Relaxed surfaces of KDyO2 (R-3m)

Miller indices refer to the conventional cell with roughly a = 3.5 Å, c = 18.6 Å. A slab's termination, or an adsorbate's site, needn't be the most stable one. Unless it was free, the lattice is the bulk crystal's, which may come from another functional.

A (10-14) slab (6 Dy, 6 K and 12 O atoms), relaxed in r2SCAN:
24
Lattice="3.4561 0 0 0 7.3788 0 0 0 28.5829" pbc="T T F"
K 1.728 2.49 7.778
O 0 4.721 7.942
O 0 0.304 8.231
Dy 1.728 6.118 8.154
O 1.728 6.322 10.316
Dy 0 0.501 10.495
K 0 4.104 10.537
O 1.728 1.966 10.729
O 0 0.562 12.813
Dy 1.728 2.064 13.042
K 1.728 5.766 13.018
O 0 3.577 13.253
O 1.728 2.183 15.33
Dy 0 3.696 15.541
K 0 7.373 15.565
O 1.728 5.198 15.77
O 0 3.794 17.854
K 1.728 1.656 18.046
Dy 1.728 5.259 18.088
O 0 6.817 18.267
O 1.728 5.456 20.351
Dy 0 7.021 20.429
O 1.728 1.039 20.641
K 0 3.27 20.805

A (0001) slab (6 Dy, 6 K and 12 O atoms), relaxed in r2SCAN:
24
Lattice="3.4561 0 0 0 5.9861 0 0 0 34.1795" pbc="T T F"
K 0 0.133 8.104
O 1.728 5.074 9.69
O 0 1.932 9.826
Dy 0 3.968 10.811
Dy 1.728 1.009 10.982
O 1.728 3.038 12.015
O 0 5.945 12.08
K 0 2.014 14.009
K 1.728 4.967 13.976
O 1.728 1 15.934
O 0 3.988 15.941
Dy 0 0 17.09
Dy 1.728 2.993 17.09
O 0 1.998 18.239
O 1.728 4.986 18.245
K 1.728 1.019 20.204
K 0 3.972 20.17
O 0 0.041 22.1
O 1.728 2.948 22.165
Dy 1.728 4.977 23.197
Dy 0 2.018 23.369
O 0 4.054 24.354
O 1.728 0.912 24.489
K 0 5.853 26.075

A (10-17) slab (14 Dy, 14 K and 28 O atoms), relaxed in r2SCAN:
56
Lattice="6.9121 0 0 -1.728 9.3431 0 0 0 29.4777" pbc="T T F"
K 5.184 8.843 7.665
O -0.071 7.182 8.633
O 3.528 7.182 8.635
Dy 1.728 5.766 8.93
Dy 5.186 5.661 9.047
O 0.034 4.287 9.15
O 3.423 4.3 9.162
K 5.14 2.221 9.693
K 1.762 2.26 9.676
O -0.003 0.21 10.47
O 3.46 0.215 10.593
Dy 0.011 8.084 10.715
Dy 3.447 8.076 10.721
O 1.726 6.537 10.959
O 5.187 6.515 11.04
K 0.027 4.462 11.827
K 3.43 4.466 11.833
O 5.184 2.443 12.54
O 1.728 2.437 12.557
Dy 0 0.938 12.727
Dy 3.456 0.928 12.748
O -0.012 8.764 12.925
O 3.468 8.761 12.932
K 1.722 6.727 13.74
K 5.19 6.734 13.741
O 3.45 4.668 14.541
O 0.006 4.674 14.57
Dy 1.729 3.152 14.748
Dy 5.184 3.166 14.729
O -0.006 1.643 14.908
O 3.462 1.65 14.937
K -0.006 8.926 15.737
K 3.462 8.934 15.737
O 1.716 6.9 16.545
O 5.196 6.897 16.553
Dy 3.456 5.39 16.729
Dy 0 5.38 16.751
O 1.728 3.875 16.937
O 5.184 3.881 16.921
K 3.483 1.851 17.645
K -0.027 1.855 17.65
O -0.003 9.145 18.437
O 3.458 9.123 18.519
Dy 1.737 7.585 18.757
Dy 5.173 7.577 18.763
O 3.453 6.103 18.885
O 0.003 6.108 19.007
K 1.772 4.097 19.785
K 5.151 4.058 19.801
O -0.034 2.031 20.328
O 3.489 2.018 20.316
Dy 1.726 0.657 20.431
Dy 5.184 0.552 20.548
O 1.656 8.479 20.843
O 5.255 8.478 20.845
K 0 6.817 21.813

A (10-14) slab (8 Dy, 8 K and 16 O atoms), relaxed in r2SCAN with the first 8 atoms held:
32
Lattice="3.4561 0 0 0 7.3788 0 0 0 33.618" pbc="T T F"
O 1.728 2.183 15.333
K 0 0 15.55
Dy 0 3.689 15.55
O 1.728 5.196 15.768
O 0 3.802 17.85
K 1.728 1.619 18.068
Dy 1.728 5.308 18.068
O 0 6.814 18.285
K 1.728 2.493 7.781
O 0 4.728 7.941
O 0 0.311 8.232
Dy 1.728 6.124 8.152
O 1.728 6.326 10.314
Dy 0 0.504 10.496
K 0 4.108 10.536
O 1.728 1.97 10.729
O 0 0.565 12.813
Dy 1.728 2.07 13.041
K 1.728 5.764 13.02
O 0 3.578 13.253
O 1.728 5.419 20.365
K 0 3.233 20.598
Dy 0 6.928 20.577
O 1.728 1.054 20.805
O 0 7.027 22.889
Dy 1.728 1.115 23.122
K 1.728 4.889 23.082
O 0 2.672 23.304
O 1.728 1.308 25.386
Dy 0 2.874 25.466
O 1.728 4.27 25.677
K 0 6.505 25.837
